Relaxed structures from a DFT study of Mn on Ga's site at the As core of the 90° Shockley partial in GaAs (F-43m)

They can include metastable forms and reference structures, such as a clean host or a free molecule. Learned potentials proposed many of the starting structures, and made any amorphous part.

The defect in the dipole's cell (As288Ga287Mn, net moment 4 μB), relaxed in r2SCAN:
576
Lattice="19.6274 -19.6999 0.0151 21.968 19.6999 -0.0305 0 0 16.0337" pbc="T T T"
As 22.615 -13.533 0.007
Ga 17.98 -12.715 0.007
Ga 24.898 -12.672 0.004
As 10.973 -10.26 0.016
As 17.962 -10.254 0.008
As 24.877 -10.23 0.007
Ga 20.284 -9.434 0.009
As 20.329 -6.975 0.012
As 27.208 -6.983 0.015
Ga 29.512 -6.198 0.034
Ga 8.597 -6.118 0.014
Ga 15.704 -6.146 0.004
Ga 22.648 -6.147 0.011
As 8.505 -3.657 0.016
As 15.834 -3.688 0.003
As 22.777 -3.691 0.014
Ga 3.807 -2.863 0.006
Ga 18.198 -2.874 0.01
Ga 25.098 -2.851 0.004
As 18.537 -0.43 0.01
Ga 1.099 0.422 0.004
Ga 20.865 0.42 -0.003
As 21.143 2.869 0.007
As 28.141 2.851 0.003
As 14.352 2.996 0
Ga 30.548 3.598 0.022
Ga 16.642 3.742 0.005
Ga 23.476 3.706 0.006
As 30.584 6.096 0.021
As 16.711 6.176 0.009
As 23.583 6.163 0.004
Ga 32.918 6.944 -0.013
Ga 19.006 6.985 0.002
Ga 25.912 6.982 0.008
As 12.13 9.411 -0.01
As 19.025 9.431 0
As 25.945 9.444 -0.002
Ga 14.431 10.195 0.023
Ga 21.321 10.263 -0.008
Ga 28.272 10.265 0.004
As 21.28 12.719 -0.018
As 28.246 12.732 -0.011
Ga 16.687 13.456 -0.017
Ga 23.581 13.546 -0.019
As 29.576 -3.751 0.05
As 3.449 -0.411 0.064
Ga 7.895 0.417 0.067
As 14.407 12.629 0.056
Ga 31.872 -3.002 0.221
Ga 13.894 0.613 0.264
As 32.415 -0.618 0.738
Ga 11.631 0.611 1.328
As 34.705 -0.635 1.751
Ga 12.177 -6.058 1.946
As 12.24 -3.572 1.86
Ga 39.251 0.429 1.933
As 10.962 2.931 1.904
As 16.96 -16.818 1.988
Ga 19.266 -15.985 2.003
As 19.158 -13.533 2.007
As 26.038 -13.5 1.993
Ga 14.452 -12.753 2.008
Ga 21.463 -12.711 2.009
As 14.46 -10.267 2.006
As 21.435 -10.257 2.011
As 28.304 -10.256 1.997
Ga 30.616 -9.511 2.01
Ga 9.813 -9.393 2.023
Ga 16.795 -9.438 2.015
Ga 23.738 -9.428 2.014
As 30.611 -7.088 2.019
As 16.841 -6.968 2.023
As 23.772 -6.977 2.016
As 9.827 -6.898 2.014
Ga 19.18 -6.155 2.018
Ga 26.077 -6.165 2.014
As 5.022 -3.665 2.019
As 19.311 -3.695 2.027
As 26.168 -3.712 2.016
Ga 35.113 -3.046 1.998
Ga 21.651 -2.86 2.015
Ga 28.471 -2.914 2.033
Ga 14.683 -2.82 1.987
As 28.738 -0.459 1.983
As 21.952 -0.41 2.015
Ga 17.498 0.412 2.036
Ga 24.298 0.433 1.979
As 4.228 2.878 1.997
As 17.716 2.864 2.011
As 24.623 2.879 2.012
Ga 34.113 3.552 1.984
Ga 20.023 3.695 2.013
Ga 26.995 3.682 2.017
Ga 6.481 3.762 1.964
Ga 13.209 3.818 1.98
As 20.129 6.149 2.007
As 34.085 6.062 1.983
As 13.266 6.235 2.008
As 27.078 6.151 2.012
Ga 29.429 6.946 2.028
Ga 8.697 7.015 1.953
Ga 15.576 6.973 2.013
Ga 22.437 6.986 2.007
As 15.584 9.406 2.021
As 22.472 9.445 2
As 29.457 9.436 2.008
Ga 17.874 10.231 2.005
Ga 24.785 10.276 2
As 17.836 12.677 1.997
As 24.759 12.737 1.99
Ga 20.117 13.523 1.986
Ga 27.077 13.573 1.995
As 20.004 15.977 1.966
Ga 22.282 16.819 1.967
As 21.949 19.275 1.963
Ga 32.9 -6.32 2.105
Ga 7.343 -2.796 2.06
As 15.197 -0.405 2.07
Ga 4.633 0.432 2.058
As 31.67 2.759 2.096
As 32.871 -3.896 2.22
As 7.021 -0.341 2.203
Ga 31.001 0.37 2.439
As 11.762 -0.366 3.661
Ga 35.718 0.414 3.841
Ga 11.183 -2.76 3.919
As 38.094 -0.431 3.894
Ga 9.85 3.807 3.935
As 20.424 -16.82 4.008
Ga 22.715 -15.988 4.016
As 15.667 -13.544 4.006
As 22.608 -13.54 4.014
Ga 17.989 -12.718 4.011
Ga 24.899 -12.716 4.012
As 10.978 -10.262 4.021
As 17.968 -10.259 4.014
As 24.861 -10.272 4.015
Ga 27.158 -9.475 4.006
Ga 13.301 -9.392 4.003
Ga 20.287 -9.439 4.016
As 20.33 -6.982 4.019
As 27.159 -7.044 4.017
As 13.324 -6.9 3.985
Ga 29.469 -6.333 4.019
Ga 22.644 -6.151 4.018
Ga 15.683 -6.114 4.025
Ga 8.671 -6.005 4.024
As 29.457 -3.92 4.014
As 36.251 -3.783 4.013
As 22.764 -3.697 4.02
As 15.782 -3.647 4.038
As 8.695 -3.494 4.03
Ga 3.782 -2.874 4.011
Ga 18.167 -2.856 4.03
Ga 25.078 -2.871 4.017
As 3.435 -0.419 4.011
As 25.339 -0.418 4.012
Ga 1.11 0.427 3.982
Ga 20.86 0.421 4.047
Ga 27.644 0.403 3.956
As 28.139 2.833 4.04
As 14.286 2.873 3.969
As 21.149 2.87 4.019
As 35.405 2.854 3.966
As 7.565 2.998 3.991
Ga 16.586 3.676 4.011
Ga 23.48 3.708 4.015
Ga 37.739 3.697 3.961
As 16.685 6.127 4.014
As 9.84 6.235 3.95
As 23.591 6.17 4.011
Ga 32.932 6.941 3.995
Ga 12.135 7.013 4.011
Ga 18.985 6.954 4.011
Ga 25.921 6.997 4.009
As 12.129 9.437 4.016
As 19.015 9.405 4.004
As 25.965 9.468 4.003
Ga 14.444 10.177 4.034
Ga 21.311 10.249 4.003
Ga 28.297 10.308 4.002
As 21.274 12.705 3.991
As 28.303 12.793 3.994
Ga 16.697 13.469 4.009
Ga 23.572 13.536 3.99
As 23.455 15.991 3.976
Ga 18.858 16.816 3.965
As 18.51 -0.411 4.088
Ga 14.063 0.405 4.064
Ga 30.563 3.611 4.099
As 30.588 6.101 4.058
As 14.434 12.601 4.064
Ga 31.674 -3.058 4.21
Ga 8.054 0.612 4.279
As 31.143 -0.656 4.739
Ga 10.307 0.605 5.339
As 28.869 -0.614 5.812
As 34.818 -0.482 5.878
Ga 39.248 0.422 5.916
As 10.935 2.925 5.915
As 16.948 -16.824 6.003
Ga 19.258 -15.994 6.013
As 19.152 -13.538 6.019
As 26.036 -13.499 6.029
Ga 14.502 -12.704 6.013
Ga 21.459 -12.719 6.022
As 21.429 -10.264 6.023
As 28.306 -10.257 6.011
As 14.483 -10.234 6.005
Ga 30.61 -9.485 6.037
Ga 9.815 -9.394 6.024
Ga 16.814 -9.424 6.017
Ga 23.731 -9.438 6.018
As 30.607 -7.057 6.044
As 16.857 -6.963 6.016
As 23.76 -6.99 6.025
As 9.828 -6.9 6.026
Ga 19.192 -6.152 6.023
Ga 26.066 -6.196 6.024
Ga 12.175 -6.057 6.01
As 26.134 -3.751 6.029
As 4.995 -3.692 6.01
As 19.324 -3.696 6.024
As 12.231 -3.566 6.01
Ga 28.434 -3.018 6
Ga 21.663 -2.863 6.03
Ga 35.089 -2.949 5.988
Ga 7.305 -2.816 6.013
As 21.985 -0.416 6.042
Ga 4.461 0.427 6.047
Ga 24.307 0.441 6.034
As 4.22 2.885 6.01
As 17.696 2.86 6.024
As 24.617 2.887 6.025
Ga 13.228 3.716 5.98
Ga 20.016 3.683 6.021
Ga 26.975 3.703 6.015
Ga 34.23 3.687 6.014
Ga 6.486 3.763 6.021
As 20.124 6.142 6.018
As 13.253 6.161 6.001
As 27.072 6.167 6.018
As 34.15 6.153 5.999
Ga 15.559 6.94 6.018
Ga 8.701 7.006 5.972
Ga 22.434 6.977 6.015
Ga 29.415 6.985 6.031
As 15.584 9.375 6.028
As 22.468 9.437 6.009
As 29.451 9.461 6.012
Ga 17.874 10.209 6.009
Ga 24.782 10.263 6.006
As 17.849 12.654 5.999
As 24.748 12.723 5.996
Ga 20.122 13.526 5.993
Ga 27.064 13.552 5.992
As 20.015 15.985 5.973
Ga 22.291 16.828 5.98
As 21.974 19.287 5.958
Ga 32.908 -6.311 6.07
As 32.884 -3.88 6.126
Ga 14.646 -2.79 6.066
As 6.752 -0.402 6.097
Ga 17.338 0.416 6.092
As 31.906 2.824 6.111
As 14.938 -0.34 6.209
Ga 32.587 0.439 6.345
As 10.188 -0.39 7.658
Ga 10.82 -2.783 7.918
Ga 35.927 0.385 7.865
Ga 9.864 3.776 7.934
As 20.416 -16.821 8.024
Ga 22.708 -15.989 8.027
As 15.672 -13.532 8.022
As 22.614 -13.534 8.027
Ga 17.992 -12.709 8.027
Ga 24.896 -12.673 8.022
As 10.98 -10.249 8.032
As 17.968 -10.248 8.027
As 24.876 -10.231 8.024
Ga 13.313 -9.415 8.014
Ga 20.289 -9.43 8.029
Ga 27.18 -9.431 8.015
As 20.332 -6.971 8.033
As 27.205 -6.985 8.029
As 13.357 -6.94 7.994
Ga 29.512 -6.202 8.045
Ga 8.596 -6.117 8.03
Ga 15.708 -6.141 8.025
Ga 22.651 -6.146 8.034
As 36.248 -3.805 7.969
As 8.503 -3.657 8.033
As 15.839 -3.684 8.025
As 22.781 -3.687 8.038
As 29.566 -3.747 8.038
Ga 3.805 -2.862 8.027
Ga 18.204 -2.87 8.037
Ga 25.107 -2.858 8.039
As 18.55 -0.427 8.041
As 25.519 -0.415 7.974
As 38.225 -0.439 7.953
Ga 1.09 0.422 8.036
Ga 20.884 0.418 8.042
Ga 27.908 0.425 7.968
As 35.436 2.822 8.001
As 7.618 2.889 8.002
As 21.147 2.868 8.03
As 28.185 2.868 7.995
As 14.352 2.996 8.018
Ga 16.641 3.744 8.026
Ga 23.479 3.704 8.031
Ga 37.743 3.707 7.995
As 30.595 6.128 8.023
As 9.834 6.208 7.971
As 16.71 6.176 8.028
As 23.583 6.162 8.024
Ga 12.133 6.982 8.003
Ga 19.005 6.985 8.021
Ga 25.913 6.978 8.026
Ga 32.938 6.96 8.006
As 12.129 9.412 8.015
As 19.025 9.43 8.02
As 25.945 9.442 8.015
Ga 14.439 10.17 8.028
Ga 21.32 10.265 8.012
Ga 28.269 10.27 8.019
As 14.426 12.597 8.045
As 21.28 12.721 8.004
As 28.244 12.735 8.004
Ga 16.697 13.452 7.992
Ga 23.581 13.548 8.002
As 23.469 16.004 7.991
Ga 18.859 16.797 7.978
As 3.441 -0.411 8.089
Ga 7.893 0.416 8.08
Ga 30.585 3.647 8.059
Ga 31.882 -3.05 8.174
Ga 13.893 0.613 8.284
As 32.464 -0.653 8.56
Ga 11.631 0.612 9.337
As 34.699 -0.635 9.722
As 12.24 -3.569 9.877
As 10.962 2.931 9.92
As 16.959 -16.82 10.027
Ga 19.265 -15.984 10.031
As 19.159 -13.531 10.03
As 26.038 -13.498 10.012
Ga 14.461 -12.745 10.028
Ga 21.465 -12.708 10.029
As 14.466 -10.26 10.025
As 21.441 -10.253 10.03
As 28.302 -10.252 10.017
Ga 30.608 -9.497 10.031
Ga 9.815 -9.39 10.041
Ga 16.8 -9.432 10.034
Ga 23.744 -9.42 10.033
As 30.603 -7.069 10.044
As 16.849 -6.963 10.042
As 23.785 -6.968 10.036
As 9.828 -6.896 10.03
Ga 12.178 -6.055 9.964
Ga 19.189 -6.15 10.041
Ga 26.092 -6.15 10.034
As 5.02 -3.666 10.039
As 26.206 -3.694 10.043
Ga 35.126 -3.049 9.981
Ga 21.675 -2.853 10.048
Ga 14.683 -2.818 10.006
As 22.027 -0.408 10.041
As 28.834 -0.441 10.041
Ga 24.413 0.422 10.03
Ga 39.234 0.426 9.997
As 4.228 2.879 10.016
As 17.717 2.867 10.03
As 24.647 2.875 10.025
Ga 34.141 3.569 10.007
Ga 20.024 3.698 10.033
Ga 27.018 3.667 10.038
Ga 6.481 3.763 9.981
Ga 13.208 3.819 9.996
As 27.089 6.141 10.022
As 34.097 6.075 10.003
As 13.266 6.235 10.026
As 20.129 6.152 10.026
Ga 8.696 7.018 9.972
Ga 15.575 6.976 10.033
Ga 22.438 6.987 10.026
Ga 29.431 6.959 10.041
As 15.581 9.408 10.042
As 22.472 9.446 10.018
As 29.458 9.445 10.019
Ga 17.871 10.233 10.022
Ga 24.786 10.274 10.017
As 17.832 12.679 10.015
As 24.758 12.736 10.009
Ga 20.113 13.525 10.008
Ga 27.076 13.572 10.013
As 19.998 15.979 9.995
Ga 22.276 16.82 9.993
As 21.938 19.276 10.003
Ga 32.915 -6.377 10.083
As 32.914 -3.971 10.14
As 19.329 -3.689 10.05
Ga 28.521 -2.898 10.053
Ga 7.341 -2.797 10.078
As 15.197 -0.403 10.089
Ga 4.632 0.433 10.078
Ga 17.498 0.415 10.058
As 31.691 2.835 10.107
As 7.021 -0.342 10.218
Ga 31.109 0.452 10.212
As 11.754 -0.364 11.675
Ga 11.18 -2.759 11.935
As 38.018 -0.436 11.941
Ga 35.58 0.362 11.936
Ga 9.852 3.808 11.95
As 20.428 -16.818 12.031
Ga 22.718 -15.982 12.035
As 15.654 -13.557 12.029
As 22.614 -13.531 12.033
Ga 17.979 -12.724 12.031
Ga 24.906 -12.703 12.03
As 10.98 -10.26 12.038
As 17.967 -10.262 12.033
As 24.875 -10.254 12.034
Ga 13.301 -9.391 12.021
Ga 20.289 -9.437 12.035
Ga 27.172 -9.444 12.026
As 20.343 -6.978 12.038
As 27.188 -7.004 12.038
As 13.326 -6.899 12.002
Ga 29.49 -6.243 12.048
Ga 15.684 -6.113 12.042
Ga 22.661 -6.14 12.041
Ga 8.671 -6.008 12.041
As 36.227 -3.779 12.029
As 22.806 -3.685 12.044
As 8.695 -3.497 12.045
Ga 3.78 -2.876 12.031
Ga 18.171 -2.853 12.045
As 3.437 -0.42 12.033
Ga 1.111 0.427 12.01
As 35.365 2.822 12.012
As 14.286 2.874 11.984
As 21.157 2.87 12.031
As 7.568 2.998 12.008
Ga 16.585 3.683 12.028
Ga 23.493 3.704 12.03
Ga 37.705 3.678 11.991
As 16.683 6.134 12.035
As 9.841 6.236 11.967
As 23.597 6.166 12.024
Ga 32.931 6.944 12.019
Ga 12.133 7.018 12.027
Ga 18.984 6.959 12.028
Ga 25.928 6.99 12.023
As 12.126 9.443 12.033
As 19.012 9.41 12.023
As 25.968 9.462 12.016
Ga 21.308 10.251 12.021
Ga 28.299 10.303 12.021
As 21.27 12.707 12.011
As 28.304 12.789 12.011
Ga 16.683 13.474 12.023
Ga 23.57 13.535 12.009
As 23.452 15.99 11.997
Ga 18.835 16.821 11.991
As 29.525 -3.808 12.064
As 15.784 -3.646 12.054
Ga 31.821 -3.102 12.127
Ga 25.134 -2.848 12.06
As 18.524 -0.41 12.098
As 25.501 -0.407 12.065
Ga 14.058 0.407 12.078
Ga 20.882 0.419 12.052
Ga 27.881 0.394 12.146
As 28.162 2.853 12.066
As 30.587 6.124 12.062
Ga 14.44 10.186 12.056
As 14.419 12.61 12.087
As 31.954 -0.676 12.17
Ga 30.556 3.644 12.151
Ga 8.054 0.612 12.291
Ga 10.312 0.607 13.361
Ga 39.219 0.416 13.935
As 10.937 2.928 13.932
As 16.939 -16.827 14.023
Ga 19.251 -15.993 14.03
As 19.151 -13.537 14.037
As 26.038 -13.496 14.046
Ga 14.468 -12.731 14.03
Ga 21.46 -12.712 14.038
As 14.47 -10.253 14.021
As 21.438 -10.255 14.04
As 28.306 -10.253 14.028
Ga 30.606 -9.475 14.05
Ga 9.814 -9.396 14.042
Ga 16.803 -9.435 14.033
Ga 23.743 -9.418 14.035
As 16.854 -6.971 14.031
As 23.79 -6.965 14.044
As 9.827 -6.902 14.043
Ga 19.191 -6.155 14.037
Ga 12.174 -6.058 14.026
Ga 26.1 -6.142 14.046
As 4.998 -3.695 14.026
As 19.327 -3.699 14.035
As 12.23 -3.567 14.024
Ga 35.073 -2.957 14.022
Ga 21.668 -2.863 14.039
Ga 7.309 -2.82 14.029
As 34.571 -0.544 13.968
As 21.998 -0.416 14.044
Ga 24.329 0.432 14.032
As 4.226 2.887 14.026
As 17.698 2.86 14.036
As 24.622 2.883 14.039
Ga 34.103 3.613 14.032
Ga 13.23 3.719 13.995
Ga 20.018 3.685 14.031
Ga 26.979 3.705 14.045
Ga 6.491 3.765 14.037
As 20.125 6.144 14.031
As 34.114 6.105 14.019
As 13.254 6.164 14.015
As 27.074 6.168 14.036
Ga 8.703 7.01 13.988
Ga 15.556 6.952 14.039
Ga 22.437 6.976 14.027
As 22.469 9.435 14.023
As 29.453 9.455 14.033
Ga 17.869 10.217 14.026
Ga 24.784 10.26 14.02
As 17.837 12.662 14.017
As 24.75 12.72 14.011
Ga 20.112 13.528 14.012
Ga 27.066 13.549 14.009
As 19.999 15.986 13.994
Ga 22.279 16.828 13.998
As 21.956 19.287 13.976
As 30.6 -7.047 14.061
Ga 32.895 -6.293 14.104
As 26.235 -3.69 14.059
Ga 14.644 -2.79 14.08
Ga 28.544 -2.832 14.072
As 29.182 -0.462 14.073
As 6.762 -0.404 14.115
Ga 4.471 0.431 14.061
Ga 17.336 0.418 14.096
As 31.779 2.714 14.102
Ga 29.42 6.975 14.056
As 15.577 9.391 14.055
As 32.86 -3.869 14.175
As 14.935 -0.339 14.22
Mn 32.062 0.182 14.376
As 10.19 -0.392 15.681
Ga 10.823 -2.786 15.935
Ga 27.825 0.399 15.936
Ga 35.829 0.367 15.873
As 20.421 -16.821 16.034
Ga 22.711 -15.988 16.041
As 15.657 -13.543 16.035
Ga 13.305 -9.424 16.028
Ga 27.181 -9.428 16.032
As 13.353 -6.947 16.009
As 36.228 -3.807 16.008
As 25.449 -0.409 16.02
As 38.164 -0.439 15.953
As 35.392 2.81 16.004
As 7.62 2.89 16.02
Ga 37.708 3.695 16.002
Ga 9.867 3.777 15.951
As 9.835 6.209 15.986
Ga 12.135 6.982 16.016
As 23.471 16.002 16.001
Ga 18.839 16.802 15.998
